Relaxed point defects in PITe2Be4 (I-42m)

Each is one defect in a periodic cell, named by the atoms that it adds and removes. Nearby atoms may have rearranged, and its site needn't be the most stable one. Unless it was free, the lattice is the bulk crystal's, which may come from another functional.

One interstitial P atom (Be24I6P7Te12, charge +2, atomic moments summing to 0.6 μB), loosely relaxed in r2SCAN+rVV10:
49
Lattice="2.772 -8.3161 -5.4781 2.772 8.3161 -5.4781 8.3161 -2.772 5.4781" pbc="T T T"
Te 5.559 -2.779 -8.225
Te 8.13 0.011 -8.183
Be 4.021 -3.905 -6.764
Be 3.957 1.586 -6.81
Be 7.072 -1.629 -6.736
P 8.311 -2.766 -5.47
I 5.533 -0.009 -5.452
I 11.069 -0.018 -5.496
P 8.285 2.75 -5.476
P 2.812 2.761 -5.492
I 5.517 5.497 -5.526
I 5.581 -5.561 -5.436
P 2.827 -2.792 -5.448
Be 3.858 -7.124 -4.184
Be 7.146 -3.942 -4.184
Be 12.72 -3.929 -4.134
Be 4.005 -1.619 -4.131
Be 9.477 -1.633 -4.131
Be 7.141 1.567 -4.142
Be 3.93 3.9 -4.12
Te 2.749 -5.541 -2.757
Te 8.337 -5.547 -2.742
Te 5.589 -2.806 -2.705
Te 11.1 -2.79 -2.747
Te 2.833 -0.039 -2.706
Te 8.332 -0.014 -2.725
Te 5.561 2.762 -2.722
Be 4.387 -4.423 -1.355
Be 1.16 -1.172 -1.356
Be 9.973 1.126 -1.357
Be 9.974 -9.928 -1.335
Be 6.651 -6.735 -1.308
Be 10.032 -4.407 -1.308
Be 6.859 -1.299 -1.293
Be 4.321 1.252 -1.284
Be 6.658 4.391 -1.317
P 5.611 -0.004 -0.059
I 8.375 2.811 -0.059
I 8.368 -2.818 0.009
P 11.088 5.516 -0.024
Be 7.043 1.235 1.25
Be 9.931 -6.7 1.319
Be 6.75 -4.421 1.254
Be 4.085 -1.252 1.252
Be 10.057 -1.218 1.315
P 5.562 -0.017 2.169
Te 8.311 -5.55 2.715
Te 5.555 -2.807 2.693
Te 8.527 -0.038 2.77

One interstitial P atom (Be24I6P7Te12, charge -2, atomic moments summing to 0.6 μB), loosely relaxed in r2SCAN+rVV10:
49
Lattice="2.772 -8.3161 -5.4781 2.772 8.3161 -5.4781 8.3161 -2.772 5.4781" pbc="T T T"
Te 5.604 -2.712 -8.213
Be 7.186 -1.56 -6.78
Be 3.933 1.64 -6.804
Be 4.193 -3.853 -6.611
P 8.38 -2.736 -5.496
I 5.571 0.01 -5.464
I 11.101 -0.007 -5.466
I 5.65 -5.456 -5.409
P 2.915 -2.79 -5.416
P 2.914 2.835 -5.437
Be 3.967 -7.13 -4.154
Be 12.728 -3.886 -4.173
Be 7.182 1.622 -4.162
Be 4.03 4.041 -4.172
Be 7.281 -3.931 -4.115
Be 3.964 -1.566 -4.091
Be 9.51 -1.587 -4.125
Te 8.442 -5.714 -2.878
Te 2.613 0.055 -2.926
Te 5.599 2.856 -2.77
Te 5.564 -8.305 -2.749
Te 2.792 -5.543 -2.745
Te 5.605 -2.758 -2.71
Te 11.13 -2.78 -2.717
Te 8.295 -0.005 -2.747
Te 11.075 2.72 -2.718
Be 4.073 1.343 -1.561
Be 1.103 -1.127 -1.451
Be 6.771 -6.713 -1.365
Be 10.066 -4.617 -1.4
Be 4.435 -4.4 -1.353
Be 6.832 4.508 -1.398
Be 9.987 -9.89 -1.305
Be 6.582 -1.016 -1.255
Be 9.302 0.564 -0.578
I 8.444 -3.359 -0.279
P 5.068 0.11 -0.295
I 2.786 -2.76 -0.082
I 8.398 3.028 -0.079
P 5.569 -5.581 -0.033
P 0.057 0.018 -0.001
P 7.807 -0.446 0.554
Be 6.442 1.034 0.959
Be 6.856 -4.436 1.224
Be 4.296 -1.125 1.194
Be 9.816 -0.922 1.275
Be 9.976 -6.611 1.389
Te 5.664 -2.65 2.574
Te 8.544 0.099 3.133

One interstitial Te atom (Be24I6P6Te13, charge -2), relaxed in r2SCAN+rVV10:
49
Lattice="2.772 -8.3161 -5.4781 2.772 8.3161 -5.4781 8.3161 -2.772 5.4781" pbc="T T T"
P 5.576 -0.08 -10.872
Te 8.319 0.005 -8.077
Te 5.578 2.789 -8.129
Te 5.751 -2.688 -7.999
Be 7.319 -1.648 -6.587
Be 3.932 1.774 -6.617
P 2.833 -2.799 -5.481
I 5.555 -5.636 -5.372
P 8.416 -2.938 -5.362
I 11.113 -0.061 -5.407
I 5.542 -0.013 -5.401
P 8.266 2.842 -5.305
Be 3.975 -1.583 -4.202
Be 3.765 4.102 -4.178
Be 3.951 -7.181 -4.077
Be 7.132 -4.058 -4.078
Be 9.644 -1.807 -4.121
Te 11.14 -5.553 -3.918
Be 12.856 -3.848 -3.884
Be 7.326 1.841 -3.698
Te 8.38 -0.259 -2.866
Te 5.236 2.833 -2.855
Te 2.748 -0.003 -2.75
Te 5.535 -2.775 -2.704
Te 8.143 -5.615 -2.525
Te 11.231 -2.608 -2.519
Be 11.956 -6.411 -1.749
Be 10.297 -4.732 -1.734
Be 9.996 1.025 -1.552
Be 6.511 4.446 -1.527
I 8.09 2.582 -1.409
Be 1.186 -1.197 -1.302
Be 6.751 -1.186 -1.268
Be 4.283 1.237 -1.273
Be 9.875 -10.066 -1.177
Be 4.385 -4.342 -1.233
Be 6.569 -6.677 -1.138
P 5.565 0.088 -0.055
I 2.753 -2.724 0.009
I 8.256 -2.704 0.024
P 10.94 0.116 0.064
Be 10.02 -6.728 1.292
Be 6.76 -4.267 1.354
Be 9.807 -1.163 1.351
Be 4.452 -0.968 1.363
Be 6.593 1.067 1.523
Te 8.429 -5.564 2.656
Te 5.473 -2.653 2.709
Te 8.223 -0.207 2.916

One interstitial Te atom (Be24I6P6Te13, charge -1, atomic moments summing to 0.6 μB), loosely relaxed in r2SCAN+rVV10:
49
Lattice="2.772 -8.3161 -5.4781 2.772 8.3161 -5.4781 8.3161 -2.772 5.4781" pbc="T T T"
Te 8.313 -0.002 -8.089
Te 5.571 2.77 -8.132
Te 5.738 -2.706 -8.028
Be 3.664 -3.625 -7.154
Be 7.294 -1.634 -6.592
Be 3.964 1.731 -6.615
I 5.563 -5.634 -5.37
P 8.396 -2.947 -5.373
P 2.841 -2.794 -5.435
I 11.113 -0.056 -5.399
I 5.535 -0.026 -5.417
P 2.807 8.27 -5.428
P 8.28 2.838 -5.308
Be 3.993 -1.569 -4.17
Be 3.789 4.077 -4.207
Be 3.958 -7.172 -4.087
Be 7.112 -4.053 -4.083
Be 9.611 -1.794 -4.143
Te 11.103 -5.524 -3.864
Be 12.87 -3.843 -3.937
Be 7.344 1.847 -3.693
Te 8.377 -0.252 -2.863
Te 5.253 2.836 -2.857
Te 5.535 -2.78 -2.691
Te 2.745 0.002 -2.747
Te 11.201 -2.644 -2.553
Te 8.145 -5.601 -2.518
Be 10.262 -4.726 -1.64
Be 10.011 1.02 -1.563
Be 6.524 4.447 -1.529
I 8.109 2.581 -1.376
Be 1.192 -1.199 -1.309
Be 6.75 -1.186 -1.268
Be 4.284 1.242 -1.285
Be 9.853 -10.014 -1.189
Be 4.38 -4.353 -1.227
Be 6.584 -6.713 -1.118
P 5.55 0.082 -0.063
I 2.75 -2.727 0.018
I 8.258 -2.697 0.033
P 10.951 0.088 0.045
Be 10.015 -6.74 1.319
Be 9.822 -1.183 1.328
Be 4.43 -0.987 1.346
Be 6.768 -4.271 1.357
Be 6.555 1.08 1.492
Te 8.436 -5.564 2.66
Te 5.484 -2.645 2.701
Te 8.258 -0.151 2.878

I in place of one P atom (Be24I7P5Te12, charge +2), loosely relaxed in r2SCAN+rVV10:
48
Lattice="2.772 -8.3161 -5.4781 2.772 8.3161 -5.4781 8.3161 -2.772 5.4781" pbc="T T T"
Te 5.557 -2.81 -8.184
Te 8.358 -0.015 -8.18
Te 5.537 2.819 -8.173
Be 3.92 -3.94 -6.776
Be 7.12 -1.573 -6.763
Be 3.965 1.578 -6.77
I 5.555 -5.533 -5.467
P 2.775 -2.763 -5.477
P 8.3 -2.759 -5.482
I 5.551 0.006 -5.495
I 5.541 5.537 -5.479
Be 3.979 -1.611 -4.185
Be 7.162 1.61 -4.155
Be 7.177 -3.895 -4.11
Be 9.441 -1.618 -4.135
Be 3.912 3.889 -4.137
Be 4.204 -6.882 -3.945
Be 12.402 -4.217 -3.941
Te 2.824 0.018 -2.785
Te 11.063 2.731 -2.772
Te 8.269 5.522 -2.77
Te 8.319 -5.537 -2.741
Te 5.544 -2.756 -2.739
Te 11.04 -2.757 -2.693
Te 8.31 0.004 -2.737
Te 5.547 2.764 -2.75
Be 9.653 -9.65 -1.538
Be 1.443 -1.434 -1.548
Be 6.714 -6.66 -1.326
Be 4.43 -4.363 -1.324
Be 9.887 -4.386 -1.289
Be 6.711 -1.161 -1.325
Be 9.942 1.11 -1.341
Be 4.408 1.158 -1.336
Be 6.656 4.396 -1.334
I 8.309 -8.307 0
P 5.552 -5.534 0.011
I 8.314 -2.768 0.01
P 5.549 0.006 -0.008
P 11.088 -0.027 -0.002
I 8.303 2.766 -0.028
I 11.081 5.532 -0.004
Be 9.946 -6.706 1.308
Be 6.738 -4.346 1.287
Be 9.898 -1.198 1.29
Be 4.38 -1.143 1.298
Be 6.68 1.184 1.318
Te 8.334 0.042 2.695

I in place of one Be atom (Be23I7P6Te12, charge +1), loosely relaxed in r2SCAN+rVV10:
48
Lattice="2.772 -8.3161 -5.4781 2.772 8.3161 -5.4781 8.3161 -2.772 5.4781" pbc="T T T"
Te 5.54 -2.75 -8.236
Te 8.696 -0.246 -7.98
Te 5.281 3.164 -7.957
Be 4 -3.931 -6.764
Be 7.189 -1.689 -6.761
Be 3.846 1.628 -6.733
I 5.777 -5.335 -5.587
P 2.819 -2.726 -5.485
I 5.583 0.039 -5.538
P 8.395 -2.782 -5.444
Be 12.514 -4.113 -4.206
Be 7.194 -3.931 -4.16
Be 7.171 1.62 -4.199
Be 3.962 -1.567 -4.146
Be 9.515 -1.599 -4.127
Be 3.889 3.916 -4.114
I 3.574 -7.468 -3.922
Te 5.577 -2.737 -2.762
Te 8.326 0.012 -2.777
Te 5.571 2.776 -2.803
Te 11.038 2.791 -2.76
Te 8.354 -5.536 -2.733
Te 11.097 -2.768 -2.738
Te 2.795 0.039 -2.73
Be 9.839 -9.877 -1.415
Be 1.226 -1.221 -1.422
Be 6.725 -1.135 -1.353
Be 6.813 -6.662 -1.288
Be 9.945 -4.371 -1.325
Be 4.447 -4.281 -1.303
Be 4.404 1.234 -1.317
Be 9.879 1.164 -1.317
Be 6.707 4.356 -1.341
P 10.751 5.208 -0.307
P 5.565 -5.532 -0.038
I 8.333 -2.758 -0.016
I 2.749 -2.657 0.043
P 5.572 0.022 -0.027
P 11.008 0.014 0.047
I 8.22 2.679 -0.017
I 8.44 -8.32 0.063
Be 6.75 -4.344 1.239
Be 4.447 -1.202 1.232
Be 9.899 -6.61 1.254
Be 9.878 -1.176 1.363
Be 6.705 1.139 1.355
Te 5.556 -2.817 2.693
Te 8.33 0.01 2.783

I in place of one Be atom (Be23I7P6Te12, charge +3), loosely relaxed in r2SCAN+rVV10:
48
Lattice="2.772 -8.3161 -5.4781 2.772 8.3161 -5.4781 8.3161 -2.772 5.4781" pbc="T T T"
Te 5.511 -2.734 -8.266
Te 8.55 -0.218 -8.005
Te 5.23 3.004 -7.909
Be 3.975 -3.917 -6.775
Be 7.069 -1.633 -6.774
Be 3.83 1.484 -6.669
I 5.959 -5.213 -5.698
P 8.439 -2.701 -5.498
I 5.548 -0.011 -5.497
P 2.795 -2.775 -5.432
I 3.661 -6.998 -4.387
Be 12.473 -4.091 -4.174
Be 7.223 -3.818 -4.152
Be 9.546 -1.539 -4.15
Be 7.191 1.608 -4.213
Be 3.933 -1.582 -4.127
Be 3.901 3.932 -4.141
Te 5.6 2.775 -2.853
Te 8.349 -5.512 -2.75
Te 5.553 -2.753 -2.752
Te 8.315 0.009 -2.77
Te 11.063 -2.786 -2.723
Te 2.772 0.052 -2.719
Te 10.956 2.861 -2.732
Be 9.76 -9.858 -1.46
Be 1.204 -1.18 -1.392
Be 4.452 1.22 -1.39
Be 6.696 4.376 -1.395
Be 6.81 -6.66 -1.32
Be 9.926 -4.41 -1.303
Be 4.473 -4.343 -1.333
Be 6.725 -1.151 -1.347
Be 9.853 1.176 -1.327
P 10.685 5.25 -0.28
I 8.387 -8.278 0.046
P 5.574 -5.55 -0.046
I 8.327 -2.756 -0.019
I 2.706 -2.727 -0.031
P 5.567 0.033 -0.035
P 11.029 0.029 0.02
I 8.218 2.717 -0.03
Be 6.72 -4.287 1.188
Be 4.319 -1.115 1.163
Be 9.83 -6.594 1.327
Be 9.865 -1.169 1.339
Be 6.695 1.165 1.337
Te 5.453 -2.725 2.644
Te 8.328 0.028 2.777

I in place of one Be atom (Be23I7P6Te12, charge -1), loosely relaxed in r2SCAN+rVV10:
48
Lattice="2.772 -8.3161 -5.4781 2.772 8.3161 -5.4781 8.3161 -2.772 5.4781" pbc="T T T"
Te 5.579 -2.712 -8.212
Te 5.477 3.125 -7.842
Be 7.303 -1.576 -6.814
Be 4.038 -3.941 -6.745
Be 3.922 1.689 -6.727
I 5.789 -5.362 -5.504
I 5.579 0.032 -5.489
P 2.84 -2.768 -5.449
P 8.395 -2.746 -5.447
I 3.1 -7.269 -4.456
Be 12.672 -3.99 -4.197
Be 9.558 -1.567 -4.153
Be 7.173 1.629 -4.162
Be 7.237 -3.914 -4.142
Be 4.004 -1.575 -4.141
Be 3.906 3.964 -4.131
Te 11.045 2.667 -2.856
Te 8.189 5.519 -2.872
Te 8.324 0 -2.753
Te 5.544 2.774 -2.776
Te 8.373 -5.532 -2.689
Te 5.603 -2.74 -2.716
Te 11.126 -2.746 -2.721
Te 2.8 0.01 -2.725
Te 5.728 -8.264 -2.576
Be 1.275 -1.402 -1.518
Be 10 -4.387 -1.315
Be 6.722 -1.127 -1.31
Be 4.392 1.226 -1.282
Be 9.888 1.156 -1.31
Be 6.691 4.375 -1.335
Be 6.821 -6.713 -1.222
Be 4.477 -4.257 -1.201
P 10.713 4.921 -0.582
I 8.404 -8.329 0.041
P 5.596 -5.531 0.024
I 8.339 -2.762 0.026
P 5.547 0.015 0.013
I 8.196 2.65 0.003
I 2.733 -2.608 0.082
P 11.022 0.019 0.061
Be 9.987 -6.73 1.341
Be 6.708 -4.365 1.339
Be 9.89 -1.174 1.368
Be 4.328 -1.06 1.354
Be 6.712 1.144 1.36
Te 8.329 -0.029 2.81
Be 7.048 -1.752 3.951

I in place of one Be atom (Be23I7P6Te12, charge -3), loosely relaxed in r2SCAN+rVV10:
48
Lattice="2.772 -8.3161 -5.4781 2.772 8.3161 -5.4781 8.3161 -2.772 5.4781" pbc="T T T"
Te 5.539 -2.866 -8.017
Te 5.401 2.842 -7.98
Be 7.312 -1.588 -6.817
Be 3.68 -4.069 -6.742
Be 3.831 1.726 -6.667
I 3.666 -6.163 -5.575
I 6.629 -5.368 -5.513
P 8.518 -2.613 -5.438
I 5.526 -0.003 -5.443
I 5.462 5.59 -5.444
Be 7.193 1.577 -4.243
Be 3.902 -1.566 -4.104
Be 9.668 -1.488 -4.138
Be 3.877 3.965 -4.122
Be 7.449 -3.781 -4.042
Be 12.907 -3.861 -3.83
Te 5.616 2.759 -2.912
Te 5.481 -8.231 -2.798
Te 5.522 -2.83 -2.786
Te 10.984 2.718 -2.797
Te 2.664 0.04 -2.701
Te 8.305 -0.027 -2.745
Te 8.407 -5.52 -2.635
Te 11.133 -2.738 -2.629
Be 4.485 1.114 -1.451
Be 6.686 -6.723 -1.392
Be 6.688 -1.261 -1.363
Be 6.734 4.4 -1.358
Be 4.321 -4.39 -1.298
Be 1.057 -1.313 -1.323
Be 9.786 1.231 -1.27
Be 10.036 -9.949 -1.206
Be 9.943 -4.356 -1.231
P 10.621 4.938 -0.183
P 5.463 -0.15 -0.112
I 8.054 2.695 -0.06
I 8.361 -8.305 0.015
P 5.566 -5.549 -0.049
I 8.275 -2.779 -0.01
P 11.031 -5.503 0.094
P 10.94 0.071 0.083
Be 6.535 1.192 1.084
Be 6.634 -4.372 1.333
Be 4.266 -1.142 1.324
Be 9.885 -6.731 1.414
Be 9.787 -1.109 1.368
Te 8.053 0.085 2.483
Te 5.486 -2.738 2.671

I in place of one Be atom (Be23I7P6Te12, charge -2, atomic moments summing to 0.5 μB), loosely relaxed in r2SCAN+rVV10:
48
Lattice="2.772 -8.3161 -5.4781 2.772 8.3161 -5.4781 8.3161 -2.772 5.4781" pbc="T T T"
Te 5.52 -2.813 -8.1
Te 5.43 2.912 -7.925
Be 7.271 -1.566 -6.812
Be 3.797 -4.118 -6.711
Be 3.882 1.698 -6.668
I 3.616 -6.529 -5.45
I 6.352 -5.259 -5.509
P 2.789 -2.793 -5.389
P 8.485 -2.615 -5.442
I 5.533 0.007 -5.44
I 5.445 5.648 -5.444
Be 7.189 1.603 -4.213
Be 3.947 -1.586 -4.102
Be 9.626 -1.487 -4.131
Be 3.887 3.973 -4.125
Be 12.678 -4.007 -4.01
Be 7.419 -3.775 -4.049
Te 5.605 2.781 -2.857
Te 5.495 -8.228 -2.751
Te 11.003 2.695 -2.823
Te 8.397 -5.513 -2.663
Te 5.558 -2.784 -2.724
Te 11.125 -2.738 -2.656
Te 2.708 0.021 -2.703
Te 8.305 0.002 -2.726
Be 6.701 -6.718 -1.367
Be 1.108 -1.329 -1.41
Be 4.442 1.198 -1.38
Be 6.705 4.429 -1.355
Be 4.368 -4.359 -1.274
Be 9.999 -4.412 -1.258
Be 6.688 -1.184 -1.322
Be 9.845 1.197 -1.285
P 10.618 4.99 -0.32
P 5.482 -0.041 -0.061
I 8.368 -8.317 0.004
P 5.581 -5.541 -0.026
I 8.309 -2.789 0.003
I 8.155 2.741 -0.009
P 10.972 0.042 0.082
Be 6.594 1.211 1.192
Be 6.663 -4.359 1.322
Be 4.242 -1.075 1.311
Be 9.934 -6.754 1.407
Be 9.821 -1.153 1.36
Te 5.422 -2.735 2.612
Te 8.134 0.05 2.562
Be 7.065 -1.668 4.073

P in place of one I atom (Be24I5P7Te12, charge -2), relaxed in r2SCAN+rVV10:
48
Lattice="2.772 -8.3161 -5.4781 2.772 8.3161 -5.4781 8.3161 -2.772 5.4781" pbc="T T T"
Te 5.552 -2.74 -8.2
Te 8.287 -0.007 -8.197
Te 5.545 2.753 -8.198
Be 3.928 -3.886 -6.823
Be 6.889 -1.34 -6.53
Be 4.208 1.351 -6.528
I 5.546 -5.542 -5.473
P 2.838 -2.715 -5.457
P 8.263 -2.71 -5.495
P 5.548 0.003 -5.479
P 2.825 2.711 -5.492
P 8.258 2.714 -5.471
Be 4.212 -1.342 -4.421
Be 6.891 1.344 -4.423
Be 3.939 -7.144 -4.142
Be 7.177 -3.882 -4.126
Be 12.69 -3.94 -4.137
Be 9.455 -1.659 -4.101
Be 3.885 3.904 -4.103
Te 5.543 -2.743 -2.762
Te 2.805 -0.011 -2.763
Te 8.29 -0.006 -2.763
Te 5.544 2.743 -2.769
Te 8.319 -5.543 -2.739
Te 11.123 -2.76 -2.711
Te 11.092 2.756 -2.74
Te 8.295 5.528 -2.74
Be 6.667 -6.691 -1.353
Be 4.431 -4.41 -1.381
Be 9.967 1.065 -1.361
Be 6.61 4.413 -1.353
Be 9.911 -9.926 -1.321
Be 9.981 -4.404 -1.347
Be 6.71 -1.169 -1.334
Be 1.183 -1.147 -1.344
Be 4.372 1.175 -1.338
I 8.343 -8.315 -0.009
I 2.767 -2.763 -0.009
I 8.3 -2.79 0.012
P 5.535 0.001 -0.001
I 8.311 2.76 -0.026
Be 10.008 -6.672 1.347
Be 6.661 -4.44 1.324
Be 4.351 -1.15 1.333
Be 6.711 1.171 1.313
Be 9.967 -1.151 1.353
Te 8.314 0.003 2.741
P 8.316 -2.776 5.472

P in place of one Be atom (Be23I6P7Te12, charge +1), loosely relaxed in r2SCAN+rVV10:
48
Lattice="2.772 -8.3161 -5.4781 2.772 8.3161 -5.4781 8.3161 -2.772 5.4781" pbc="T T T"
Te 5.53 -2.761 -8.246
Te 8.247 -0.039 -8.238
Te 5.467 2.708 -8.184
Be 4.003 -3.925 -6.753
Be 7.086 -1.612 -6.773
Be 3.893 1.513 -6.728
I 5.895 -5.232 -5.623
P 8.405 -2.664 -5.506
I 5.527 -0.013 -5.456
P 2.795 -2.778 -5.444
P 3.863 -7.166 -4.373
Be 7.257 -3.834 -4.181
Be 7.189 1.607 -4.17
Be 12.506 -4.083 -4.098
Be 3.917 -1.608 -4.089
Be 9.523 -1.542 -4.143
Be 3.932 3.911 -4.138
Te 5.603 2.773 -2.794
Te 8.333 -5.522 -2.748
Te 5.576 -2.766 -2.745
Te 11.039 -2.789 -2.707
Te 2.773 0.03 -2.665
Te 8.315 0.002 -2.73
Te 11.079 2.759 -2.725
Be 6.692 -6.635 -1.396
Be 4.451 -4.4 -1.375
Be 9.877 -9.894 -1.319
Be 9.909 -4.407 -1.275
Be 1.18 -1.201 -1.312
Be 6.704 -1.16 -1.305
Be 9.916 1.14 -1.309
Be 4.432 1.231 -1.309
Be 6.709 4.406 -1.349
I 8.314 -8.29 -0.028
P 5.564 -5.545 -0.018
I 2.767 -2.8 -0.033
I 8.325 -2.771 0.025
P 5.551 0.015 0.016
P 11.075 -0.021 0.021
I 8.268 2.725 -0.007
P 10.873 5.352 0.016
Be 9.902 -6.714 1.296
Be 6.74 -4.356 1.294
Be 4.366 -1.179 1.269
Be 9.915 -1.174 1.371
Be 6.717 1.141 1.374
Te 5.547 -2.76 2.721
Te 8.345 0 2.816

P in place of one Be atom (Be23I6P7Te12, charge +2, atomic moments summing to 0.6 μB), loosely relaxed in r2SCAN+rVV10:
48
Lattice="2.772 -8.3161 -5.4781 2.772 8.3161 -5.4781 8.3161 -2.772 5.4781" pbc="T T T"
Te 5.537 -2.769 -8.254
Te 8.292 -0.054 -8.194
Te 5.468 2.752 -8.169
Be 3.944 -3.911 -6.808
Be 7.037 -1.622 -6.755
Be 3.888 1.481 -6.729
I 5.738 -5.368 -5.591
P 2.778 -2.779 -5.466
P 8.349 -2.716 -5.515
I 5.524 -0.016 -5.461
P 2.782 2.763 -5.477
P 3.904 -7.154 -4.21
Be 7.193 -3.886 -4.163
Be 7.179 1.602 -4.153
Be 12.567 -4.028 -4.101
Be 3.913 -1.623 -4.112
Be 9.467 -1.583 -4.131
Be 3.948 3.911 -4.146
Te 8.322 -5.533 -2.76
Te 5.56 -2.77 -2.751
Te 5.591 2.782 -2.771
Te 11.043 -2.792 -2.727
Te 2.784 0.023 -2.708
Te 8.314 0.004 -2.728
Te 11.091 2.779 -2.711
Be 9.885 -9.84 -1.326
Be 6.716 -6.618 -1.349
Be 4.467 -4.369 -1.336
Be 9.895 -4.399 -1.292
Be 1.239 -1.194 -1.322
Be 6.715 -1.169 -1.311
Be 9.926 1.148 -1.321
Be 4.434 1.183 -1.345
Be 6.717 4.39 -1.337
I 8.298 -8.3 -0.029
P 5.559 -5.536 0.011
I 2.783 -2.792 -0.027
I 8.325 -2.771 0.009
P 5.555 0.012 0.001
I 8.314 2.773 -0.014
P 10.98 5.452 0.001
Be 9.873 -6.691 1.275
Be 6.748 -4.344 1.307
Be 4.4 -1.2 1.256
Be 9.922 -1.182 1.333
Be 6.713 1.151 1.349
Te 5.559 -2.757 2.75
Te 8.342 0.006 2.76

Te in place of one Be atom (Be23I6P6Te13, charge +2), relaxed in r2SCAN+rVV10:
48
Lattice="2.772 -8.3161 -5.4781 2.772 8.3161 -5.4781 8.3161 -2.772 5.4781" pbc="T T T"
Te 5.521 -2.746 -8.275
Te 8.398 -0.153 -8.064
Te 5.351 2.867 -8.009
Be 3.975 -3.898 -6.788
Be 7.033 -1.651 -6.721
Be 3.851 1.47 -6.677
I 5.993 -5.132 -5.741
P 8.422 -2.675 -5.501
I 5.527 -0.021 -5.451
P 2.8 -2.772 -5.443
Te 3.917 -7.103 -4.383
Be 7.208 1.607 -4.169
Be 12.468 -4.107 -4.13
Be 7.268 -3.819 -4.136
Be 3.92 -1.608 -4.086
Be 9.524 -1.545 -4.13
Be 3.925 3.904 -4.135
Te 5.611 2.766 -2.818
Te 8.343 -5.521 -2.748
Te 5.572 -2.761 -2.737
Te 11.047 -2.794 -2.719
Te 2.768 0.029 -2.675
Te 8.311 -0.004 -2.736
Te 11.052 2.748 -2.746
Be 9.839 -9.88 -1.384
Be 1.187 -1.245 -1.375
Be 6.709 4.382 -1.352
Be 6.768 -6.618 -1.332
Be 9.911 -4.401 -1.273
Be 4.473 -4.341 -1.312
Be 6.709 -1.159 -1.302
Be 9.897 1.134 -1.313
Be 4.46 1.203 -1.347
P 10.762 5.243 -0.152
I 8.352 -8.302 0.001
P 5.577 -5.542 -0.011
I 2.753 -2.767 -0.014
I 8.33 -2.77 0.021
P 5.547 0.013 0.016
P 11.055 -0.012 0.029
I 8.239 2.702 -0.011
Be 9.878 -6.676 1.286
Be 6.755 -4.343 1.274
Be 4.395 -1.209 1.259
Be 9.9 -1.184 1.367
Be 6.709 1.143 1.368
Te 5.539 -2.786 2.703
Te 8.342 0.004 2.797

Te in place of one Be atom (Be23I6P6Te13, charge +1, atomic moments summing to 0.6 μB), relaxed in r2SCAN+rVV10:
48
Lattice="2.772 -8.3161 -5.4781 2.772 8.3161 -5.4781 8.3161 -2.772 5.4781" pbc="T T T"
Te 5.54 -2.739 -8.248
Te 8.547 -0.179 -8.03
Te 5.327 3.002 -7.995
Be 4 -3.914 -6.766
Be 7.141 -1.661 -6.743
Be 3.858 1.566 -6.699
I 5.906 -5.22 -5.656
P 2.813 -2.749 -5.458
P 8.423 -2.723 -5.462
I 5.563 0.01 -5.495
Te 3.748 -7.279 -4.202
Be 12.507 -4.095 -4.158
Be 7.187 1.613 -4.184
Be 7.249 -3.868 -4.147
Be 3.944 -1.583 -4.112
Be 9.538 -1.563 -4.129
Be 3.91 3.919 -4.123
Te 8.323 0.006 -2.754
Te 5.591 2.769 -2.806
Te 11.036 2.754 -2.772
Te 8.353 -5.526 -2.733
Te 11.085 -2.773 -2.718
Te 5.579 -2.749 -2.747
Te 2.773 0.031 -2.694
Be 9.821 -9.902 -1.418
Be 1.174 -1.239 -1.41
Be 6.785 -6.643 -1.313
Be 9.937 -4.382 -1.295
Be 4.456 -4.323 -1.318
Be 6.716 -1.145 -1.324
Be 4.427 1.222 -1.323
Be 9.889 1.15 -1.309
Be 6.709 4.371 -1.343
P 10.718 5.203 -0.253
I 8.389 -8.313 0.023
P 5.569 -5.538 -0.026
I 8.328 -2.763 0.008
I 2.737 -2.719 0.004
P 5.553 0.012 0
P 11.029 0.003 0.048
I 8.222 2.677 -0.007
Be 9.888 -6.646 1.28
Be 6.74 -4.352 1.268
Be 4.409 -1.208 1.253
Be 9.887 -1.175 1.373
Be 6.709 1.138 1.362
Te 5.525 -2.809 2.674
Te 8.334 0.003 2.804

Be in place of one I atom (Be25I5P6Te12, charge +1), relaxed in r2SCAN+rVV10:
48
Lattice="2.772 -8.3161 -5.4781 2.772 8.3161 -5.4781 8.3161 -2.772 5.4781" pbc="T T T"
Te 5.557 -2.757 -8.163
Te 8.317 -0.029 -8.192
Te 5.579 2.731 -8.215
Be 7.344 -1.778 -6.905
Be 3.965 -3.987 -6.787
Be 4.116 1.51 -6.737
I 5.557 -5.579 -5.471
P 2.781 -2.818 -5.494
I 11.108 -0.039 -5.486
P 2.808 2.738 -5.465
P 8.254 2.718 -5.498
I 5.539 5.525 -5.486
P 2.788 8.286 -5.486
P 8.356 -2.805 -5.426
Be 4.414 1.492 -4.585
Be 6.908 1.502 -4.373
Be 3.945 -7.199 -4.142
Be 7.17 -3.997 -4.15
Be 12.717 -3.928 -4.125
Be 3.886 -1.741 -4.107
Be 9.536 -1.624 -4.119
Be 3.931 3.989 -4.123
Te 5.584 -2.773 -2.779
Te 2.836 -0.026 -2.781
Te 8.251 -0.017 -2.828
Te 8.328 -5.574 -2.722
Te 11.146 -2.783 -2.669
Te 5.559 2.763 -2.709
Be 4.421 -4.406 -1.386
Be 9.916 1.113 -1.415
Be 9.943 -9.951 -1.326
Be 6.706 -6.731 -1.309
Be 9.939 -4.404 -1.323
Be 1.146 -1.24 -1.299
Be 6.727 -1.173 -1.34
Be 4.381 1.155 -1.268
Be 6.83 4.416 -1.251
I 8.334 -2.8 -0.013
P 5.562 -0.03 0.004
I 8.35 2.732 -0.004
Be 9.941 -6.775 1.314
Be 6.658 -4.465 1.324
Be 4.389 -1.177 1.334
Be 9.889 -1.21 1.311
Be 6.714 1.136 1.34
Te 8.329 -5.583 2.713
Te 5.57 -2.799 2.722
Te 8.336 -0.027 2.741
